Relaxed structures: amorphous Ta52Ga26Bi22 oxide

A learned potential made each cell by melting and quenching, and DFT then relaxed it at 0 K.

A cell of the glass, with its volume free (Bi7Ga8O65Ta17), relaxed in r2SCAN+rVV10:
97
Lattice="11.1801 0 0 0 11.1801 0 0 0 11.1801" pbc="T T T"
O 8.481 4.754 0.113
O 10.808 6.253 0.057
Ta 8.393 2.869 0.196
O 6.308 3.007 0.297
O 1.52 3.966 0.258
Ta 9.061 6.672 0.37
O 7.108 7.622 0.392
O 2.493 9.877 0.411
O 10.27 2.621 0.455
Bi 5.156 10.628 0.497
Ga 1.291 5.72 0.567
Ta 5.338 6.807 0.594
O 10.6 10.629 1.168
O 1.492 1.203 1.506
O 8.105 1.634 1.597
O 6.235 5.508 1.723
O 3.876 6.696 1.765
Ta 1.481 10.504 1.893
Ga 5.714 3.461 2.035
O 0.656 8.637 1.954
O 8.971 6.41 2.233
O 3.987 3.937 2.4
O 1.443 5.734 2.405
O 5.568 1.611 2.753
Bi 9.613 9.474 2.838
Ga 7.596 5.458 3.021
O 2.939 10.356 3.106
O 7.18 3.654 3.25
Ga 0.99 7.353 3.169
Ta 3.373 5.495 3.259
O 5.463 8.445 3.282
O 7.915 10.76 3.286
Ta 7.503 1.388 3.415
O 0.187 10.55 3.596
Ga 3.714 8.845 3.806
O 2.603 7.419 4.017
O 4.838 6.017 4.28
O 8.951 1.959 4.412
O 7.479 6.485 4.519
O 10.972 7.398 4.571
Bi 4.3 1.397 4.728
O 10.506 4.51 4.725
O 2.4 4.581 4.675
Ta 6.009 7.564 4.926
O 0.486 1.615 5.072
O 6.381 1.401 5.167
Ga 10.282 2.794 5.283
Ta 0.274 10.997 5.505
O 4.376 8.905 5.554
O 9.789 9.974 5.602
O 4.476 3.327 5.742
O 7.17 8.963 5.688
Ta 10.88 5.968 5.779
O 1.889 10.252 5.997
Bi 6.561 3.354 6.351
Ta 2.728 4.268 6.526
O 5.488 6.79 6.622
O 4.351 0.303 6.843
O 1.211 5.524 6.835
Ta 8.278 9.919 6.845
O 9.437 6.207 6.879
Ga 3.51 9.788 6.86
O 2.026 2.712 7.033
O 9.642 3.004 7.033
O 8.359 0.627 7.136
O 11.007 0.386 7.362
O 3.908 4.763 7.948
O 5.97 2.228 8.062
Ga 5.663 0.387 8.197
O 6.65 4.923 8.171
O 6.75 10.092 8.22
Ta 9.699 1.534 8.296
O 8.95 8.908 8.265
Ta 5.055 6.347 8.37
Bi 1.944 0.854 8.46
Bi 8.745 5.043 8.584
O 3.528 7.429 8.61
O 3.1 9.896 8.652
O 6.187 7.733 9.074
O 0.066 2.277 9.233
O 8.419 2.425 9.549
O 8.477 6.82 9.646
O 9.473 11.146 9.582
Ta 7.581 8.76 9.742
O 0.768 8.88 9.717
Bi 4.78 3.006 9.826
O 4.962 0.699 9.921
O 2.656 2.128 10.064
Ta 2.675 8.52 10.06
O 5.013 5.661 10.349
O 0.829 0.257 10.361
Ta 10.661 10.058 10.499
O 2.304 6.895 10.833
O 7.025 10.162 10.885
O 4.557 8.581 11.028
Ta 0.927 2.255 11.126
O 9.331 8.664 11.086

A cell of the glass, with its volume free (Bi8Ga9O68Ta17), relaxed in r2SCAN+rVV10:
102
Lattice="11.3874 0 0 0 11.3874 0 0 0 11.3874" pbc="T T T"
O 6.057 2.322 0.197
Ta 0.4 2.812 0.206
Bi 5.731 4.893 0.321
O 2.236 7.907 0.52
O 10.415 4.143 0.747
O 10.927 6.648 0.738
Ga 3.483 10.534 0.759
O 6.634 10.728 0.922
O 4.707 6.703 1.029
Ga 0.486 8.257 0.987
O 1.689 10.906 0.992
Ta 8.516 10.972 0.975
O 4.32 0.78 1.129
O 3.896 3.575 1.403
O 0.059 1.674 1.673
O 8.007 1.334 1.856
Ta 6.177 1.136 2.012
Ta 10.088 5.467 2.122
O 3.816 9.414 2.145
O 8.234 5.607 2.171
Ta 3.497 7.567 2.172
O 9.949 11.057 2.292
Ta 0.473 11.323 2.333
O 8.315 9.061 2.364
O 0.211 9.285 2.457
Bi 6.997 7.406 2.764
O 5.704 2.661 3.029
O 1.946 6.974 3.07
O 1.989 2.886 3.323
Ta 3.863 3.281 3.277
O 10.381 7.132 3.28
Ga 9.904 8.991 3.326
O 11.21 4.786 3.449
O 6.065 0.018 3.517
O 4.756 7.57 3.647
O 4.055 5.079 3.719
O 1.172 0.294 4.027
Ga 0.562 6.391 4.106
O 3.743 1.286 4.219
O 7.693 6.956 4.744
Ta 1.78 1.876 4.991
O 9.694 9.56 5.002
Ta 4.831 11.242 4.977
O 8.921 3.979 5.129
Ga 4.633 8.388 5.28
O 6.111 9.499 5.276
O 6.168 4.68 5.428
O 3.557 9.898 5.352
O 0.016 2.353 5.516
O 3.246 3.474 5.512
Ga 4.353 5.179 5.578
Ta 7.802 5.371 5.88
O 0.831 6.588 5.895
Bi 8.075 9.033 6.195
O 4.37 6.957 6.356
Ta 9.95 3.159 6.541
O 5.216 0.591 6.596
O 2.365 1.201 6.665
O 9.454 6.439 6.698
O 7.897 11.174 6.687
O 11.176 4.347 7.232
Ta 11.173 6.317 7.424
Bi 3.972 2.723 7.516
O 4.496 4.883 7.5
O 6.99 6.264 7.542
O 9.593 1.67 7.61
O 8.423 4.249 7.567
O 10.883 8.136 8.127
Ta 5.085 6.543 8.311
Ta 8.191 0.262 8.409
O 5.226 8.451 8.441
Bi 4.218 10.82 8.4
Bi 0.513 0.766 8.459
O 2.242 3.412 8.497
O 7.232 1.883 8.695
O 8.093 9.584 8.794
O 10.141 10.809 8.812
Ta 8.167 5.527 9.085
O 1.071 6.236 9.057
O 1.838 10.655 9.14
O 10.088 5.362 9.273
O 6.239 11.012 9.263
Ga 2.535 4.872 9.533
O 3.602 6.43 9.497
Ta 9.82 8.947 9.506
O 4.042 1.27 9.565
O 8.679 7.337 9.721
Bi 2.145 8.495 9.72
O 6.271 6.087 9.858
O 11.073 2.004 10.152
O 4.289 3.983 10.312
Bi 6.361 9.16 10.267
Ga 7.544 2.309 10.433
O 7.853 4.161 10.396
Ga 11.336 5.694 10.552
O 0.113 8.765 10.612
O 4.058 9.768 10.557
O 8.544 0.731 10.745
O 1.328 4.538 11.014
Ta 3.991 2.237 11.155
O 9.174 9.59 11.258
O 2.149 2.078 11.384

A cell of the glass, with its volume free (Bi7Ga9O69Ta18), relaxed in r2SCAN+rVV10:
103
Lattice="11.3838 0 0 0 11.3838 0 0 0 11.3838" pbc="T T T"
O 0.345 9.318 0.036
Ta 1.886 3.929 0.13
O 9.873 2.173 0.19
Ga 7.401 9.576 0.279
O 3.11 10.313 0.443
O 8.804 4.918 0.758
O 9.763 7.435 0.853
O 5.616 4.803 0.981
Ta 0.508 7.723 0.973
O 6.483 2.323 1.13
O 3.165 2.815 1.121
Ta 4.035 8.861 1.158
O 2.319 7.884 1.313
O 5.808 9.875 1.257
Ta 10.912 1.273 1.498
O 10.315 10.876 1.677
O 1.838 5.094 1.793
O 0.726 2.853 1.921
O 8.225 9.53 1.926
Ta 9.218 5.964 2.296
O 11.193 6.149 2.268
O 1.339 0.481 2.424
Bi 4.109 5.142 2.405
O 4.594 7.292 2.381
Ta 2.574 1.879 2.739
O 0.262 8.814 2.737
O 4.376 1.205 2.797
O 9.801 1.752 2.949
Ta 6.123 2.012 2.882
Ga 6.727 10.032 2.941
Ta 9.918 9.623 3.055
Ta 0.561 4.538 3.226
O 3.808 9.564 3.183
O 9.895 4.419 3.294
O 7.627 6.013 3.443
O 9.456 7.687 3.471
O 6.782 0.351 3.699
O 5.213 3.507 3.735
O 2.306 3.499 3.789
O 6.213 8.569 3.924
O 7.552 2.889 4.028
Bi 1.798 9.942 4.151
Ta 4.338 7.903 4.282
O 8.357 9.768 4.339
Ga 7.827 7.715 4.377
O 10.76 10.582 4.544
Ta 9.402 2.745 4.626
O 2.548 1.152 4.714
O 11.363 3.015 4.666
O 4.584 5.985 4.695
O 2.473 7.887 4.69
O 0.826 5.548 4.757
Bi 6.331 4.574 5.261
Ga 7.793 11.109 5.486
O 9.106 1.093 5.624
Ga 1.474 2.423 5.596
O 9.005 3.979 6.02
Bi 4.273 0.623 6.086
O 4.761 8.351 6.088
Bi 2.393 5.822 6.182
O 7.601 7.519 6.204
O 6.218 10.559 6.265
O 3.041 10.355 6.379
Ta 10.68 11.05 6.484
O 0.458 1.167 6.595
O 2.204 3.675 6.726
O 0.476 9.651 6.833
O 5.074 3.56 6.858
O 8.928 10.219 6.857
Ta 6.361 8.647 7.081
Bi 10.04 5.236 7.628
O 3.301 1.554 7.765
Ga 2.074 9.733 7.82
O 0.843 5.919 7.959
Ta 3.764 3.378 8.21
O 5.698 7.497 8.35
O 3.372 5.313 8.388
O 10.317 0.047 8.472
O 7.098 9.681 8.565
O 2.499 8.131 8.659
O 10.259 3.471 8.801
Bi 0.744 1.539 9.029
Ta 8.897 10.151 8.951
O 1.776 10.926 9.185
O 9.688 8.519 9.268
Ta 2.034 6.468 9.352
O 4.884 3.016 9.749
O 2.232 3.141 9.729
O 9.3 5.67 9.668
O 6.344 5.339 9.934
Ga 5.881 7.072 10.107
O 7.831 3.138 10.227
Ga 9.12 7.27 10.519
Ta 9.572 3.829 10.628
O 0.659 6.829 10.627
O 8.341 10.752 10.635
Ta 6.171 3.758 10.902
O 2.829 5.428 10.863
O 7.383 7.882 10.893
O 4.554 7.905 11.028
Ga 1.533 10.639 11.017
O 0.071 4.202 11.112
O 0.74 0.929 11.208

A cell of the glass, with its volume free (Bi7Ga8O65Ta17), relaxed in r2SCAN+rVV10:
97
Lattice="11.1517 0 0 0 11.1517 0 0 0 11.1517" pbc="T T T"
O 2.701 8.441 0.016
O 3.259 4.159 0.444
O 0.879 3.154 0.576
O 0.823 10.314 0.644
O 4.544 1.892 0.657
Ta 2.809 10.151 0.863
O 7.212 2.142 1.202
Ta 10.239 10.29 1.223
Bi 5.208 5.9 1.298
Ta 6.05 0.656 1.441
Ga 7.897 3.786 1.616
O 5.649 7.928 1.654
O 9.569 8.624 1.689
O 4.577 10.215 1.68
O 7.156 5.375 1.933
O 9.677 3.278 2.033
Bi 3.219 2.601 2.121
O 2.253 0.286 2.339
O 9.865 0.645 2.367
O 7.27 10.664 2.383
O 2.635 8.915 2.67
O 4.395 4.228 2.881
O 5.029 1.33 3.086
Ta 4.679 8.611 3.107
O 10.635 6.435 3.344
O 0.221 9.716 3.32
Ga 10.257 8.212 3.387
Ta 9.871 2.162 3.588
O 4.061 6.846 3.636
O 0.595 2.189 3.905
Ga 7.589 9.74 3.947
Ta 1.999 10.327 3.874
O 8.023 2.77 4.05
O 1.873 4.547 4.112
O 6.124 8.704 4.261
O 3.923 10.044 4.417
Ta 3.948 5.129 4.515
O 8.959 8.681 4.599
O 10.059 4.034 4.685
Ta 0.301 5.548 4.764
O 2.57 0.91 4.893
O 5.739 4.865 4.987
Bi 4.775 0.812 5.144
O 1.272 7.104 5.24
Ta 1.815 2.769 5.307
O 3.649 3.126 5.302
O 7.366 11.007 5.289
O 9.646 1.501 5.571
Ta 8.417 3.512 5.803
O 1.434 9.938 5.804
O 3.499 5.696 6.3
O 0.996 4.142 6.416
O 7.857 5.176 6.429
O 10.397 6.025 6.384
Ga 6.038 5.559 6.618
Ga 1.134 8.267 6.608
O 7.371 2.274 6.807
Bi 8.611 7.679 6.823
O 1.221 1.65 6.881
Ta 7.879 0.377 7.002
O 5.975 7.361 7.087
Ga 10.587 1.794 7.219
Ga 1.975 11.068 7.198
O 9.747 3.457 7.328
O 10.614 8.494 7.388
O 8.648 9.788 7.648
O 3.697 10.956 7.604
Ta 10.907 4.97 7.946
O 6.377 11.066 7.889
Ga 3.422 5.377 8.08
O 2.162 8.348 8.102
O 9.483 0.786 8.262
O 5.374 5.098 8.264
O 1.448 5.791 8.548
O 0.655 10.789 8.48
Ta 10.265 9.882 8.837
O 4.91 1.757 8.899
O 9.761 5.882 9.023
Ta 5.71 7.302 8.986
O 7.719 7.553 9.003
O 3.071 3.83 9.107
Ta 4.87 11.029 9.192
O 0.199 3.553 9.33
O 5.208 9.044 9.326
O 3.754 6.713 9.414
Ta 1.779 7.567 9.785
O 0.062 8.448 9.865
Bi 5.028 3.368 10.124
O 3.306 10.991 10.428
Ta 1.722 4.342 10.501
O 6.343 6.225 10.553
O 9.545 10.457 10.616
O 6.055 0.063 10.781
Bi 8.534 6.476 10.777
Bi 10.073 2.621 10.99
O 8.652 4.235 10.981
O 1.229 6.074 11.014

A cell of the glass, with its volume free (Bi8Ga9O68Ta17), relaxed in r2SCAN+rVV10:
102
Lattice="11.253 0 0 0 11.253 0 0 0 11.253" pbc="T T T"
Ga 10.907 1.625 0.118
O 2.099 6.009 0.159
O 1.413 2.089 0.432
Ga 6.642 3.698 0.369
O 5.279 5.14 0.414
O 9.929 3.087 0.711
O 10.742 0.083 1.098
Bi 5.177 1.074 1.06
O 7.25 1.958 1.108
Ta 9.633 4.836 1.138
O 6.67 7.518 1.309
O 7.749 4.835 1.406
O 11.014 6.202 1.376
O 3.203 8.046 1.385
Ta 1.453 7.141 1.541
O 0.499 8.786 1.629
Ta 7.282 9.139 1.799
O 2.89 10.907 1.795
O 9.144 8.394 1.967
O 5.489 10.024 1.964
Ta 10.279 9.892 2.299
O 8.498 10.784 2.268
Ga 8.329 1.377 2.485
Ta 3.695 9.468 2.538
Bi 1.508 1.413 2.574
O 5.444 3.669 2.643
Bi 5.957 5.858 2.667
O 9.85 4.714 3.121
O 9.929 1.893 3.214
O 1.785 6.404 3.215
O 3.475 1.986 3.326
O 0.954 3.281 3.7
O 7.071 1.15 3.804
O 4.649 7.856 3.832
O 7.052 8.989 3.835
O 3.907 5.332 4.021
O 2.31 8.79 3.954
Bi 10.637 6.706 4.076
O 10.47 9.731 4.133
Ta 4.301 3.407 4.162
O 4.185 10.469 4.323
O 1.347 0.066 4.417
Ta 10.498 3.286 4.407
O 7.174 5.583 4.617
Ta 3.043 6.955 4.802
Ta 5.664 9.273 5.044
O 5.796 2.93 5.271
O 8.635 2.965 5.268
Ta 2.426 10.263 5.404
O 10.645 5.032 5.481
Ta 7.229 1.233 5.628
O 1.138 6.892 5.632
O 3.061 3.431 5.775
Ga 7.244 4.079 5.808
O 9.385 7.413 5.794
O 6.219 10.901 5.934
Ga 7.678 6.784 5.959
O 3.838 8.681 6.046
O 8.858 0.41 6.116
O 0.091 2.408 6.089
O 6.369 8.019 6.325
O 3.651 6.182 6.443
Bi 10.041 9.761 6.351
Ga 1.932 2.129 6.508
O 2.612 0.395 6.738
O 1.197 9.41 6.685
Ta 0.04 6.012 7.128
O 7.223 2.489 7.232
O 7.466 5.348 7.178
Ga 3.233 4.505 7.485
O 11.142 0.101 7.642
Bi 9.949 1.931 7.748
O 1.525 5.352 7.853
Bi 4.593 7.794 7.946
O 4.946 3.889 8.008
O 9.992 4.736 8.01
O 2.19 2.921 8.135
O 10.712 7.426 8.216
O 4.844 1.154 8.264
O 5.774 9.771 8.492
Ta 1.385 10.383 8.475
O 3.147 9.411 8.64
Ta 5.948 2.528 8.745
O 8.751 9.776 8.697
Ta 8.44 5.325 8.971
O 3.787 5.915 9.077
O 7.967 7.107 9.082
Ga 4.212 10.916 9.146
O 7.472 1.031 9.317
O 2.416 0.417 9.535
Ta 7.164 10.488 9.543
O 11.178 1.951 9.582
O 0.383 9.513 9.692
Ga 1.87 2.236 9.828
O 7.333 3.987 9.765
Bi 9.727 8.268 9.938
O 3.108 3.494 10.479
O 9.497 5.56 10.593
O 5.47 2.538 10.672
Ta 3.638 5.175 10.736
O 5.336 10.984 10.654
O 7.665 9.726 11.212

A cell of the glass, with its volume free (Bi7Ga9O69Ta18), relaxed in r2SCAN+rVV10:
103
Lattice="11.334 0 0 0 11.334 0 0 0 11.334" pbc="T T T"
O 8.723 6.524 0.093
O 7.371 11.05 0.06
O 4.718 0.291 0.3
Ga 5.519 3.418 0.252
O 11.24 5.391 0.255
O 9.772 9.795 0.407
Ta 6.952 6.459 0.703
O 6.664 8.495 0.651
O 6.673 4.634 0.98
Ga 10.339 6.98 0.964
Ga 2.761 2.184 1.187
O 10.014 3.336 1.288
Ga 8.454 10.618 1.426
O 1.986 8.528 1.497
O 4.582 2.604 1.629
Bi 0.308 10.356 1.624
O 1.608 3.447 1.752
O 5.149 6.928 1.941
O 10.955 8.307 2.09
Ta 0.118 4.469 2.222
O 5.15 10.063 2.184
O 9.673 0.358 2.326
O 2.91 0.73 2.296
O 9.878 5.713 2.347
Ta 4.889 0.69 2.412
O 6.799 1.173 2.489
O 7.557 7.008 2.611
O 1.202 6.007 2.693
Ta 6.099 8.482 2.712
O 7.717 9.645 2.855
Bi 3.62 5.755 3.033
Bi 8.64 1.957 3.28
Ta 1.053 7.883 3.565
Ga 8.859 6.29 3.755
O 2.935 7.544 3.814
O 0.958 9.765 3.753
O 11.131 3.752 3.926
O 10.585 7.258 4.25
O 4.739 0.649 4.275
O 8.206 4.621 4.526
O 5.83 8.396 4.539
O 4.457 5.484 5.037
O 8.645 0.563 5.09
Bi 8.005 9.826 5.106
O 0.663 1.579 5.444
Bi 2.309 11.133 5.351
O 8.65 6.795 5.63
O 2.195 4.077 5.703
O 1.039 7.68 5.681
Ta 0.394 3.436 5.769
O 4.96 2.855 5.892
Ga 5.254 0.95 6.084
O 9.71 2.928 6.114
O 6.198 10.591 6.123
Ta 10.444 7.484 6.199
O 3.409 9.046 6.248
Ga 5.197 9.023 6.209
Ta 8.749 4.714 6.304
O 10.644 5.236 6.279
O 9.851 9.236 6.311
Ta 3.997 4.302 6.378
Bi 10.061 0.835 6.758
O 3.655 0.492 6.933
O 1.047 10.274 6.862
Ga 2.245 7.919 7.096
O 7.468 3.606 7.285
O 6.009 7.925 7.427
O 0.482 3.058 7.656
O 6.025 1.404 7.801
O 4.682 5.361 7.914
O 8.205 5.894 7.875
O 2.099 6.252 7.996
O 11.082 7.38 8.032
O 3.16 3.434 8.334
O 8.742 1.265 8.464
O 1.573 0.818 8.688
Ta 7.371 2.439 8.732
Ta 7.128 7.162 8.657
Ta 1.023 10.37 8.748
O 2.137 8.768 8.832
O 10.535 10.29 8.976
Bi 4.37 0.893 9.135
Ta 1.441 2.658 9.263
O 10.409 5.11 9.257
Ta 3.396 5.187 9.341
O 8.268 8.481 9.251
O 5.541 10.365 9.325
Ta 0.506 6.291 9.425
O 1.543 4.562 9.768
O 5.927 2.382 10.125
O 8.283 3.54 10.125
Ga 9.768 9.053 10.09
O 11.088 2.57 10.224
O 6.232 6.509 10.194
O 2.385 6.671 10.47
O 11.168 7.774 10.593
O 2.562 2.117 10.726
O 1.477 10.225 10.738
Ta 9.971 3.938 10.802
O 4.255 4.576 10.834
Ta 2.414 8.525 11.034
O 4.188 8.817 11.057
Ta 5.745 10.129 11.146
